Relaxed structures from a DFT study of these cases:
- a Ga dangling bond (backed by three As) with added H near the interface of HfO2 on GaAs(110)
- a Ga dangling bond (backed by three As) near the interface of HfO2 on GaAs(110)

They can include metastable forms and reference structures, such as a clean host or a free molecule. Learned potentials proposed many of the starting structures, and made any amorphous part.

A periodic cell (As48Ga48H5Hf39O78, charge -1), relaxed in r2SCAN:
218
Lattice="11.3358 0 0 0 12.0234 0 -0.0142 0.5917 27.5038" pbc="T T T"
Ga 8.217 2.275 0.108
As 1.247 0.108 0.3
As 6.903 4.379 0.279
Ga 2.833 2.049 0.41
As 1.32 4.045 0.425
Ga 8.694 10.381 0.481
Ga 8.499 6.174 0.625
As 7.334 8.329 0.648
Ga 2.659 10.157 0.576
As 1.291 8.083 0.714
Ga 2.627 6.031 0.798
Ga 5.854 0.193 2.192
As 9.816 2.183 2.194
Ga 0.018 0.232 2.405
As 4.302 2.125 2.377
Ga 5.668 4.178 2.408
As 4.313 10.25 2.369
Ga 11.306 4.096 2.458
As 4.323 6.209 2.497
Ga 5.697 8.246 2.505
As 9.947 6.149 2.556
As 9.96 10.254 2.551
Ga 11.257 8.206 2.698
As 7.079 0.174 4.347
Ga 8.515 2.163 4.309
As 1.432 0.221 4.422
Ga 2.925 2.167 4.402
As 1.462 4.159 4.402
As 7.08 4.155 4.418
Ga 2.875 10.253 4.406
Ga 2.863 6.187 4.488
Ga 8.472 6.164 4.506
As 1.485 8.215 4.542
As 7.098 8.203 4.499
Ga 8.499 10.225 4.506
As 9.929 2.19 6.34
Ga 5.69 0.188 6.381
As 4.26 2.175 6.419
Ga 0.021 4.189 6.396
As 4.253 10.219 6.437
Ga 0.017 0.194 6.457
Ga 5.685 4.168 6.455
As 4.28 6.186 6.489
As 9.951 6.205 6.452
Ga 0.046 8.2 6.522
Ga 5.67 8.212 6.492
As 9.965 10.191 6.472
As 7.156 12.161 8.347
Ga 2.777 2.17 8.387
Ga 8.514 2.189 8.367
As 1.423 4.206 8.397
As 7.128 4.217 8.435
Ga 2.866 6.188 8.506
Ga 8.532 6.208 8.451
As 1.451 8.188 8.522
As 7.095 8.212 8.484
Ga 2.834 10.227 8.462
Ga 8.568 10.179 8.488
As 1.376 12.198 8.511
H 5.477 2.203 8.698
As 4.551 2.169 10.052
As 9.979 2.209 10.342
Ga 5.745 12.09 10.347
Ga 0.062 4.216 10.419
Ga 5.694 4.28 10.451
As 9.923 6.183 10.465
Ga 5.628 8.244 10.469
As 4.172 10.214 10.504
As 9.99 10.158 10.522
As 4.236 6.227 10.551
Ga 0.05 8.146 10.55
Ga 0.017 12.205 10.602
As 7.285 12.174 12.243
Ga 8.498 2.277 12.257
Ga 3.085 2.078 12.357
As 1.521 4.102 12.364
Ga 8.373 6.214 12.378
As 7.024 4.19 12.478
As 7.006 8.225 12.469
Ga 8.562 10.106 12.519
Ga 2.692 10.229 12.536
As 1.445 8.113 12.591
Ga 2.912 6.106 12.676
As 1.368 12.273 12.682
Ga 5.662 12.128 13.954
Ga 11.296 4.512 14.134
As 9.998 2.332 14.232
As 9.639 6.257 14.435
Ga 11.158 8.196 14.428
As 4.154 10.234 14.424
Ga 5.628 8.239 14.523
As 4.297 2.045 14.604
Ga 5.658 4.121 14.558
Ga 11.103 12.201 14.621
As 9.756 10.171 14.714
As 4.282 6.17 14.767
H 8.896 2.376 15.273
O 1.121 5.061 15.436
O 6.506 11.686 15.603
H 6.582 8.464 15.739
O 7.017 4.132 15.973
O 0.403 8.02 16.329
O 0.07 0.71 16.527
Hf 4.371 11.961 16.61
Hf 8.32 5.614 16.736
Hf 1.563 6.263 16.817
O 8.652 7.909 17.232
O 9.067 3.822 17.314
Hf 10.234 9.075 17.328
O 6.525 6.312 17.441
Hf 7.223 11.607 17.393
O 3.084 1.197 17.5
O 5.865 1.193 17.5
O 2.726 10.764 17.48
Hf 10.391 2.328 17.62
Hf 6.928 2.868 17.626
O 3.238 7.506 17.634
O 8.538 1.311 17.712
O 2.889 4.927 17.708
O 5.378 10.517 17.783
O 8.976 10.662 17.833
O 5.097 3.79 17.87
Hf 4.632 5.958 18.007
O 0.249 5.549 18.064
Hf 1.295 12.2 18.063
O 1.079 2.482 18.201
Hf 3.211 3.036 18.383
Hf 3.705 9.317 18.47
O 8.716 5.958 18.75
O 0.066 10.438 18.682
Hf 7.422 7.579 18.931
O 10.815 0.96 19.142
O 10.628 7.951 19.061
O 5.275 7.771 19.241
O 7.253 11.805 19.51
Hf 10.547 5.942 19.644
Hf 9.326 11.72 19.598
O 7.158 3.236 19.665
O 10.422 3.489 19.686
O 2.15 9.081 19.864
O 7.685 9.28 19.901
O 1.925 0.682 19.997
O 4.903 5.241 19.989
O 4.343 2.149 20.053
O 2.256 3.758 20.055
O 4.197 10.384 20.22
Hf 0.716 2.424 20.431
Hf 0.159 9.172 20.37
Hf 6.275 10.492 20.649
O 7.247 6.824 20.832
Hf 8.781 3.408 20.931
O 8.928 1.27 20.98
Hf 5.528 3.465 20.968
O 0.668 6.394 21.051
O 10.124 10.62 21.09
Hf 3.487 0.597 21.244
O 9.408 5.3 21.241
Hf 5.257 6.811 21.258
O 3.283 7.077 21.456
Hf 2.267 5.173 21.558
O 5.418 12.11 21.628
O 10.041 8.049 21.687
Hf 3.119 9.173 21.738
O 5.285 8.838 21.882
O 0.16 1.291 22.087
O 0.889 3.708 22.115
O 7.217 4.344 22.125
O 1.135 8.931 22.236
O 4.103 4.282 22.253
O 7.53 10.862 22.351
O 2.889 1.872 22.593
Hf 8.176 6.271 22.583
O 3.05 11.065 22.576
O 5.93 2.322 22.714
Hf 9.192 9.585 22.74
Hf 9.664 0.902 22.864
O 9.325 3.001 22.86
Hf 0.2 7.256 23.062
O 5.866 6.512 23.184
O 7.739 8.274 23.343
O 1.779 5.898 23.383
Hf 6.258 12.277 23.414
O 9.991 6.064 23.625
Hf 0.938 2.428 23.744
O 10.03 11.149 23.802
Hf 5.799 8.655 23.916
O 3.532 8.82 23.942
Hf 4.221 3.046 23.967
Hf 7.596 3.189 24.007
O 7.911 1.145 24.052
O 10.253 8.61 24.184
O 5.534 10.607 24.312
O 4.587 0.962 24.498
O 7.81 5.332 24.485
O 10.709 1.456 24.618
Hf 3.408 11.392 24.562
O 1.717 12.454 24.671
O 2.418 3.226 24.833
O 4.005 5.047 24.795
O 0.177 4.23 24.894
O 5.92 3.537 25.02
Hf 5.818 5.689 25.199
O 0.883 7.285 25.168
Hf 2.03 5.261 25.289
O 0.962 9.885 25.326
Hf 9.813 5.095 25.382
Hf 11.302 11.68 25.4
O 5.684 7.628 25.569
Hf 2.552 8.545 25.667
O 8.816 3.377 25.784
Hf 10.732 8.583 26.086
O 3.42 10.319 26.314
O 3.113 6.777 26.422
O 9.739 6.795 26.567
O 10.01 10.438 26.601
H 3.865 2.614 26.751
H 6.414 8.896 26.96
As 7.04 0.711 27.489

A periodic cell (As48Ga48H5Hf39O78, charge -1), relaxed in r2SCAN:
218
Lattice="11.3358 0 0 0 12.0234 0 -0.0142 0.5917 27.5038" pbc="T T T"
Ga 8.213 2.275 0.122
As 1.236 0.112 0.294
As 6.892 4.378 0.273
Ga 2.845 2.048 0.415
As 1.306 4.039 0.416
Ga 8.676 10.384 0.476
Ga 8.474 6.185 0.618
As 7.307 8.339 0.636
Ga 2.649 10.162 0.574
As 1.286 8.082 0.706
Ga 2.614 6.023 0.796
Ga 5.819 0.22 2.16
As 9.809 2.185 2.195
Ga 0.014 0.232 2.412
As 4.261 2.116 2.413
Ga 5.627 4.153 2.386
As 4.297 10.257 2.367
Ga 11.301 4.102 2.468
As 4.304 6.203 2.498
As 9.928 6.154 2.539
Ga 5.671 8.246 2.497
As 9.949 10.253 2.537
Ga 11.236 8.205 2.686
As 7.068 0.167 4.313
Ga 8.498 2.163 4.306
As 1.442 0.27 4.406
As 1.472 4.119 4.39
As 7.066 4.162 4.388
Ga 2.825 10.272 4.388
Ga 2.809 6.173 4.471
Ga 8.46 6.167 4.489
As 1.459 8.218 4.533
As 7.085 8.204 4.486
Ga 8.488 10.222 4.489
Ga 3.083 2.169 4.668
As 9.919 2.187 6.335
Ga 0.013 0.187 6.405
Ga 0.018 4.19 6.352
Ga 5.728 4.248 6.442
As 4.231 10.209 6.408
Ga 5.739 12.134 6.367
As 4.256 6.199 6.465
As 9.926 6.192 6.454
Ga 0.012 8.199 6.509
Ga 5.652 8.213 6.471
As 9.937 10.199 6.478
As 4.552 2.168 6.873
H 5.509 2.156 8.243
Ga 8.506 2.184 8.355
As 1.421 4.202 8.372
Ga 2.829 10.226 8.44
As 7.149 12.158 8.387
Ga 2.776 2.171 8.542
As 7.12 4.205 8.469
Ga 2.861 6.186 8.491
Ga 8.521 6.199 8.468
As 1.446 8.188 8.501
As 7.092 8.208 8.467
Ga 8.559 10.179 8.511
As 1.371 12.198 8.478
As 9.974 2.207 10.339
Ga 5.675 12.203 10.334
Ga 0.051 4.211 10.371
Ga 5.631 4.171 10.435
Ga 5.642 8.237 10.447
As 4.229 2.157 10.529
As 4.26 6.206 10.523
As 9.937 6.195 10.465
Ga 0.073 8.148 10.537
As 10.005 10.149 10.528
As 4.198 10.224 10.466
Ga 0.011 12.206 10.545
As 7.273 12.186 12.216
Ga 8.495 2.278 12.255
As 1.515 4.17 12.341
As 7.029 4.196 12.444
Ga 8.382 6.219 12.362
As 7.014 8.232 12.46
Ga 8.563 10.122 12.502
Ga 2.744 10.217 12.494
Ga 2.912 2.133 12.609
As 1.469 8.117 12.58
As 1.364 12.233 12.646
Ga 2.972 6.139 12.652
Ga 5.671 12.115 13.941
As 10.014 2.332 14.215
Ga 11.315 4.497 14.153
As 9.665 6.245 14.417
Ga 11.181 8.195 14.417
As 4.155 10.237 14.418
Ga 5.696 4.161 14.528
Ga 5.646 8.25 14.516
As 4.337 2.069 14.602
Ga 11.127 12.22 14.623
As 9.792 10.187 14.689
As 4.298 6.183 14.764
H 8.958 2.378 15.301
O 1.15 5.045 15.438
O 6.497 11.692 15.599
H 6.593 8.48 15.737
O 7.027 4.131 15.961
O 0.407 8.018 16.322
O 0.084 0.719 16.517
Hf 4.371 11.941 16.618
Hf 8.331 5.62 16.735
Hf 1.564 6.257 16.825
O 8.662 7.905 17.217
O 9.073 3.828 17.309
Hf 10.242 9.075 17.326
O 6.532 6.309 17.431
Hf 7.234 11.618 17.386
O 3.085 1.194 17.485
O 5.859 1.202 17.478
O 2.734 10.758 17.479
Hf 10.394 2.336 17.636
Hf 6.927 2.875 17.622
O 3.236 7.499 17.631
O 8.534 1.319 17.695
O 2.889 4.926 17.715
O 5.379 10.518 17.776
O 8.981 10.666 17.82
O 5.095 3.791 17.851
Hf 4.638 5.953 18.006
O 0.238 5.541 18.054
Hf 1.297 12.195 18.062
O 1.083 2.477 18.202
Hf 3.214 3.03 18.385
Hf 3.708 9.304 18.476
O 8.717 5.96 18.745
O 0.073 10.428 18.674
Hf 7.422 7.58 18.928
O 10.813 0.946 19.133
O 10.631 7.947 19.054
O 5.28 7.77 19.229
O 7.249 11.804 19.495
Hf 10.548 5.942 19.645
Hf 9.324 11.709 19.604
O 7.158 3.233 19.659
O 10.42 3.474 19.677
O 2.154 9.075 19.861
O 7.695 9.285 19.885
O 1.93 0.678 19.989
O 4.348 2.148 20.041
O 4.918 5.237 19.979
O 2.259 3.753 20.055
O 4.205 10.374 20.217
Hf 0.72 2.419 20.435
Hf 0.164 9.162 20.371
Hf 6.279 10.487 20.649
O 7.251 6.828 20.826
Hf 8.779 3.402 20.932
O 8.928 1.26 20.972
Hf 5.53 3.459 20.974
O 0.672 6.395 21.04
O 10.132 10.612 21.086
Hf 3.49 0.597 21.244
O 9.409 5.293 21.233
Hf 5.26 6.8 21.263
O 3.288 7.071 21.446
Hf 2.265 5.171 21.56
O 5.421 12.106 21.619
O 10.045 8.045 21.681
Hf 3.124 9.168 21.741
O 5.292 8.831 21.876
O 0.158 1.287 22.082
O 0.88 3.707 22.107
O 7.219 4.341 22.121
O 4.108 4.287 22.247
O 1.14 8.924 22.232
O 7.535 10.86 22.34
O 2.888 1.877 22.578
Hf 8.177 6.267 22.584
O 3.05 11.063 22.567
O 5.926 2.317 22.707
Hf 9.196 9.579 22.741
Hf 9.663 0.892 22.864
O 9.325 2.993 22.853
Hf 0.2 7.252 23.067
O 5.871 6.506 23.18
O 7.74 8.271 23.34
O 1.778 5.894 23.38
Hf 6.255 12.275 23.412
O 9.99 6.059 23.621
Hf 0.927 2.431 23.744
O 10.027 11.144 23.799
Hf 5.796 8.649 23.916
O 3.531 8.817 23.936
O 7.91 1.14 24.046
Hf 4.22 3.044 23.969
Hf 7.605 3.186 24.016
O 10.258 8.605 24.179
O 5.534 10.602 24.302
O 4.582 0.957 24.487
O 7.81 5.332 24.484
O 10.703 1.451 24.613
Hf 3.4 11.389 24.559
O 1.714 12.457 24.66
O 2.412 3.228 24.819
O 4.006 5.041 24.796
O 0.172 4.227 24.883
O 5.922 3.53 25.013
Hf 5.818 5.68 25.21
O 0.881 7.281 25.163
Hf 2.029 5.258 25.294
O 0.962 9.887 25.317
Hf 9.813 5.097 25.388
Hf 11.303 11.679 25.407
O 5.679 7.62 25.563
Hf 2.549 8.543 25.67
O 8.817 3.377 25.779
Hf 10.729 8.584 26.09
O 3.419 10.319 26.307
O 3.111 6.774 26.417
O 9.729 6.804 26.56
O 10.005 10.434 26.594
H 3.848 2.608 26.723
H 6.38 8.922 26.954
As 7.032 0.716 27.472

A periodic cell (As48Ga48H5Hf39O78, charge -1), relaxed in r2SCAN:
218
Lattice="11.3358 0 0 0 12.0234 0 -0.0142 0.5917 27.5038" pbc="T T T"
Ga 8.208 2.267 0.094
As 1.237 0.11 0.295
As 6.883 4.368 0.274
Ga 2.813 2.06 0.424
As 1.298 4.052 0.416
Ga 8.677 10.387 0.464
Ga 8.473 6.17 0.615
As 7.32 8.332 0.635
Ga 2.643 10.153 0.573
As 1.277 8.08 0.71
Ga 2.614 6.03 0.796
Ga 5.837 0.192 2.097
As 9.8 2.184 2.173
Ga 0.002 0.236 2.394
As 4.281 2.121 2.392
Ga 11.282 4.103 2.447
Ga 5.644 4.175 2.404
As 4.295 10.251 2.353
As 9.914 6.147 2.547
As 4.31 6.213 2.491
Ga 5.684 8.25 2.493
As 9.939 10.262 2.536
Ga 11.219 8.202 2.682
As 7.029 0.179 4.23
Ga 8.482 2.153 4.271
As 1.414 0.22 4.412
Ga 2.893 2.176 4.426
As 1.447 4.172 4.384
As 7.062 4.154 4.409
Ga 2.826 10.232 4.379
Ga 2.846 6.197 4.478
Ga 8.451 6.165 4.507
As 1.435 8.203 4.529
As 7.087 8.21 4.487
Ga 8.463 10.249 4.481
Ga 5.616 0.166 6.228
As 9.924 2.195 6.287
Ga 0.004 0.196 6.446
As 4.243 2.174 6.441
Ga 0.023 4.187 6.385
Ga 5.663 4.167 6.437
As 4.196 10.205 6.387
As 4.276 6.193 6.475
As 9.921 6.188 6.463
Ga -0.001 8.203 6.522
Ga 5.651 8.23 6.47
As 9.924 10.21 6.46
H 6.673 12.103 7.353
Ga 8.576 2.249 8.338
As 1.457 4.205 8.38
As 7.087 4.194 8.435
Ga 2.814 10.219 8.431
As 1.392 0.191 8.486
Ga 2.834 2.174 8.457
Ga 2.872 6.202 8.496
Ga 8.492 6.21 8.467
As 1.437 8.185 8.512
As 7.087 8.234 8.463
Ga 8.614 10.159 8.532
As 7.769 0.224 9.287
As 10.037 2.275 10.358
Ga 0.111 4.238 10.407
Ga 5.637 4.175 10.44
Ga 5.658 12.193 10.418
As 4.226 2.164 10.481
As 4.275 6.216 10.532
As 9.94 6.188 10.457
Ga 5.649 8.254 10.459
As 4.179 10.222 10.465
Ga 0.104 8.12 10.588
As 10.069 10.111 10.554
Ga 0.001 12.223 10.55
Ga 8.512 2.265 12.25
As 7.238 12.201 12.335
As 1.563 4.208 12.359
As 7.044 4.19 12.439
Ga 8.385 6.225 12.358
As 7.032 8.251 12.465
Ga 2.738 10.21 12.504
Ga 8.575 10.153 12.5
Ga 2.919 2.149 12.597
As 1.501 8.093 12.618
As 1.38 12.243 12.639
Ga 3.027 6.151 12.701
Ga 5.634 12.124 14.022
As 10.039 2.341 14.22
Ga -0.002 4.504 14.154
As 9.671 6.243 14.416
Ga 11.187 8.195 14.426
Ga 5.71 4.158 14.523
Ga 5.672 8.279 14.529
As 4.121 10.222 14.452
As 4.298 2.106 14.629
Ga 11.149 12.225 14.622
As 9.81 10.194 14.696
As 4.354 6.194 14.799
H 8.992 2.391 15.314
O 1.167 5.068 15.436
H 6.618 8.524 15.748
O 6.424 11.645 15.685
O 7.039 4.129 15.964
O 0.408 8.021 16.336
O 0.093 0.716 16.526
Hf 8.338 5.618 16.732
Hf 4.38 11.91 16.657
Hf 1.564 6.265 16.836
O 8.666 7.911 17.221
O 9.086 3.834 17.315
Hf 10.243 9.08 17.33
O 6.539 6.311 17.436
Hf 7.241 11.633 17.435
O 3.093 1.183 17.507
O 5.861 1.214 17.509
O 2.731 10.745 17.507
Hf 10.403 2.336 17.625
Hf 6.932 2.881 17.627
O 3.232 7.497 17.643
O 8.538 1.326 17.691
O 2.891 4.926 17.716
O 8.988 10.672 17.838
O 5.1 3.797 17.859
O 5.378 10.522 17.868
Hf 4.639 5.954 17.995
O 0.238 5.535 18.057
Hf 1.304 12.197 18.071
O 1.09 2.481 18.205
Hf 3.218 3.031 18.382
Hf 3.699 9.293 18.504
O 8.72 5.963 18.747
O 0.068 10.435 18.7
Hf 7.426 7.581 18.926
O 10.818 0.956 19.136
O 10.632 7.946 19.059
O 5.279 7.772 19.237
O 7.272 11.816 19.527
Hf 10.548 5.938 19.645
Hf 9.35 11.706 19.618
O 7.164 3.235 19.665
O 10.428 3.483 19.686
O 2.147 9.058 19.879
O 7.687 9.287 19.887
O 1.926 0.679 20.002
O 4.918 5.239 19.982
O 4.344 2.146 20.05
O 2.262 3.757 20.056
O 4.175 10.38 20.251
Hf 0.724 2.424 20.438
Hf 0.162 9.154 20.381
Hf 6.266 10.486 20.64
O 7.253 6.83 20.828
Hf 8.786 3.403 20.933
O 8.944 1.265 20.981
Hf 5.531 3.461 20.966
O 0.671 6.399 21.046
O 10.136 10.61 21.105
Hf 3.489 0.589 21.25
O 9.41 5.296 21.237
Hf 5.261 6.804 21.258
O 3.289 7.071 21.456
Hf 2.269 5.174 21.558
O 5.422 12.108 21.621
O 10.037 8.043 21.69
Hf 3.12 9.168 21.761
O 5.292 8.833 21.88
O 0.167 1.29 22.091
O 0.892 3.708 22.114
O 7.22 4.342 22.122
O 4.107 4.284 22.246
O 1.134 8.926 22.248
O 7.522 10.847 22.346
O 2.892 1.872 22.59
Hf 8.177 6.269 22.583
O 3.048 11.065 22.59
O 5.93 2.319 22.708
Hf 9.19 9.581 22.748
Hf 9.671 0.901 22.871
O 9.329 3 22.86
Hf 0.198 7.25 23.069
O 5.871 6.507 23.18
O 7.741 8.268 23.35
O 1.78 5.896 23.382
Hf 6.258 12.271 23.412
O 9.991 6.056 23.623
Hf 0.939 2.428 23.749
O 10.023 11.147 23.808
Hf 5.801 8.651 23.916
O 3.533 8.805 23.94
O 7.912 1.142 24.04
Hf 4.223 3.047 23.962
Hf 7.596 3.189 24.003
O 10.252 8.604 24.186
O 5.529 10.603 24.309
O 4.59 0.965 24.496
O 7.81 5.33 24.485
O 10.71 1.454 24.62
Hf 3.408 11.4 24.571
O 1.716 12.458 24.675
O 2.423 3.223 24.834
O 4.006 5.047 24.79
O 0.18 4.224 24.887
O 5.92 3.534 25.015
Hf 5.819 5.684 25.201
O 0.877 7.278 25.168
Hf 2.031 5.258 25.29
O 0.959 9.882 25.322
Hf 9.816 5.091 25.383
Hf 11.301 11.676 25.405
O 5.681 7.622 25.565
Hf 2.546 8.542 25.666
O 8.817 3.375 25.775
Hf 10.725 8.579 26.091
O 3.415 10.314 26.312
O 3.109 6.775 26.42
O 9.727 6.793 26.563
O 10.007 10.433 26.597
H 3.857 2.63 26.774
H 6.397 8.904 26.95
As 7.031 0.707 27.406

A periodic cell (As48Ga48H5Hf39O78, net moment 1 μB), relaxed in r2SCAN:
218
Lattice="11.3358 0 0 0 12.0234 0 -0.0142 0.5917 27.5038" pbc="T T T"
Ga 8.209 2.272 0.107
As 1.246 0.108 0.299
As 6.898 4.375 0.283
Ga 2.83 2.049 0.415
As 1.318 4.042 0.427
Ga 8.69 10.378 0.479
Ga 8.496 6.17 0.624
As 7.332 8.325 0.646
Ga 2.655 10.155 0.573
As 1.289 8.081 0.716
Ga 2.622 6.028 0.797
Ga 5.847 0.19 2.194
As 9.812 2.18 2.195
Ga 0.014 0.232 2.399
As 4.299 2.123 2.387
Ga 5.661 4.178 2.409
As 4.309 10.248 2.367
Ga 11.302 4.092 2.454
As 4.319 6.208 2.497
Ga 5.694 8.244 2.498
As 9.944 6.146 2.556
As 9.957 10.254 2.55
Ga 11.251 8.204 2.694
Ga 8.51 2.162 4.304
As 1.43 0.219 4.419
As 7.074 0.175 4.352
Ga 2.918 2.166 4.405
As 1.46 4.158 4.399
As 7.075 4.153 4.422
Ga 2.869 10.249 4.398
Ga 2.857 6.188 4.481
Ga 8.466 6.163 4.499
As 1.477 8.214 4.541
As 7.098 8.203 4.492
Ga 8.493 10.226 4.499
As 9.92 2.189 6.34
Ga 0.012 0.194 6.442
Ga 5.684 0.184 6.38
As 4.253 2.176 6.434
Ga 0.016 4.186 6.383
As 9.945 6.2 6.448
As 4.253 10.216 6.428
Ga 5.679 4.173 6.452
As 4.279 6.189 6.482
Ga 0.035 8.201 6.516
Ga 5.673 8.212 6.478
As 9.957 10.195 6.469
Ga 2.771 2.174 8.396
Ga 8.507 2.19 8.362
As 1.431 4.213 8.378
As 7.116 4.217 8.444
Ga 8.532 6.208 8.446
Ga 2.837 10.221 8.444
As 7.139 12.165 8.361
Ga 2.87 6.199 8.492
As 1.45 8.191 8.511
As 7.1 8.212 8.471
Ga 8.566 10.182 8.483
As 1.384 12.196 8.491
H 5.346 2.194 8.908
As 4.426 2.175 10.225
As 9.977 2.209 10.336
Ga 0.056 4.211 10.377
Ga 5.735 12.1 10.363
Ga 5.687 4.286 10.46
As 4.246 6.241 10.534
As 9.932 6.187 10.456
Ga 0.06 8.149 10.536
Ga 5.652 8.246 10.458
As 4.184 10.209 10.483
As 9.997 10.159 10.51
Ga 0.014 12.209 10.558
As 7.297 12.182 12.24
Ga 8.505 2.285 12.255
As 1.528 4.168 12.329
Ga 8.395 6.227 12.371
As 7.045 4.204 12.466
As 7.023 8.235 12.462
Ga 8.58 10.114 12.507
Ga 2.726 10.213 12.516
Ga 2.914 2.121 12.59
As 1.451 8.117 12.581
Ga 2.961 6.147 12.669
As 1.352 12.231 12.656
Ga 5.672 12.104 13.945
Ga 11.325 4.507 14.146
As 10.02 2.343 14.211
As 9.668 6.25 14.424
Ga 11.175 8.199 14.43
As 4.156 10.232 14.422
Ga 5.69 4.168 14.54
Ga 5.651 8.251 14.518
As 4.347 2.069 14.578
Ga 11.104 12.219 14.639
As 9.775 10.182 14.697
As 4.299 6.19 14.763
H 8.958 2.411 15.289
O 1.167 5.069 15.419
O 6.49 11.688 15.603
H 6.604 8.479 15.732
O 7.023 4.136 15.96
O 0.407 8.025 16.325
O 0.074 0.722 16.521
Hf 4.372 11.94 16.627
Hf 8.327 5.626 16.742
Hf 1.561 6.261 16.829
O 8.66 7.902 17.222
O 9.062 3.829 17.315
Hf 10.241 9.072 17.337
O 6.527 6.311 17.435
Hf 7.236 11.623 17.391
O 3.08 1.202 17.47
O 5.856 1.204 17.48
O 2.733 10.762 17.485
Hf 10.388 2.341 17.646
Hf 6.925 2.877 17.623
O 3.233 7.499 17.635
O 8.53 1.321 17.69
O 2.885 4.927 17.716
O 5.377 10.52 17.785
O 8.982 10.666 17.821
O 5.091 3.793 17.852
O 0.222 5.536 18.04
Hf 4.635 5.953 18.015
Hf 1.295 12.2 18.062
O 1.08 2.477 18.204
Hf 3.209 3.031 18.386
Hf 3.705 9.305 18.481
O 0.068 10.431 18.682
O 8.713 5.961 18.752
Hf 7.419 7.582 18.935
O 10.81 0.948 19.138
O 10.633 7.945 19.058
O 5.276 7.772 19.237
O 7.253 11.805 19.498
Hf 10.546 5.936 19.643
Hf 9.328 11.704 19.608
O 7.156 3.232 19.661
O 10.419 3.476 19.679
O 2.153 9.075 19.866
O 7.697 9.287 19.89
O 1.931 0.681 19.988
O 4.344 2.148 20.043
O 4.915 5.238 19.983
O 2.253 3.755 20.056
O 4.201 10.378 20.223
Hf 0.719 2.417 20.44
Hf 0.164 9.161 20.377
Hf 6.277 10.489 20.65
O 7.248 6.83 20.832
Hf 8.778 3.402 20.934
O 8.93 1.26 20.978
Hf 5.529 3.458 20.97
O 0.67 6.393 21.041
O 10.133 10.61 21.093
Hf 3.49 0.593 21.244
O 9.409 5.292 21.234
Hf 5.258 6.801 21.268
O 3.286 7.072 21.453
Hf 2.264 5.17 21.56
O 5.424 12.111 21.62
O 10.043 8.043 21.687
Hf 3.124 9.169 21.745
O 5.291 8.832 21.881
O 0.161 1.285 22.089
O 0.885 3.704 22.115
O 7.217 4.342 22.122
O 4.107 4.286 22.247
O 1.139 8.924 22.238
O 7.533 10.858 22.345
O 2.891 1.873 22.585
Hf 8.179 6.266 22.584
O 3.053 11.064 22.575
O 5.93 2.32 22.712
Hf 9.194 9.579 22.744
Hf 9.664 0.896 22.868
O 9.322 2.995 22.859
Hf 0.2 7.251 23.067
O 5.869 6.507 23.187
O 7.741 8.269 23.345
O 1.777 5.894 23.382
Hf 6.257 12.274 23.412
O 9.992 6.056 23.623
Hf 0.937 2.425 23.749
O 10.029 11.144 23.805
Hf 5.801 8.652 23.918
O 3.533 8.816 23.94
Hf 4.221 3.046 23.965
Hf 7.596 3.186 24.011
O 7.909 1.14 24.054
O 10.254 8.603 24.186
O 5.535 10.605 24.309
O 4.587 0.961 24.495
O 7.811 5.328 24.486
O 10.707 1.452 24.619
Hf 3.408 11.392 24.563
O 1.716 12.452 24.671
O 2.42 3.222 24.834
O 4.005 5.046 24.791
O 0.178 4.225 24.895
O 5.918 3.534 25.02
Hf 5.817 5.686 25.202
O 0.883 7.279 25.17
Hf 2.03 5.257 25.29
O 0.961 9.88 25.328
Hf 9.813 5.091 25.383
Hf 11.301 11.675 25.401
O 5.683 7.625 25.57
Hf 2.553 8.541 25.666
O 8.814 3.373 25.787
Hf 10.732 8.579 26.089
O 3.419 10.317 26.314
O 3.113 6.773 26.424
O 9.738 6.791 26.568
O 10.009 10.434 26.603
H 3.87 2.617 26.764
H 6.413 8.891 26.958
As 7.034 0.708 27.494
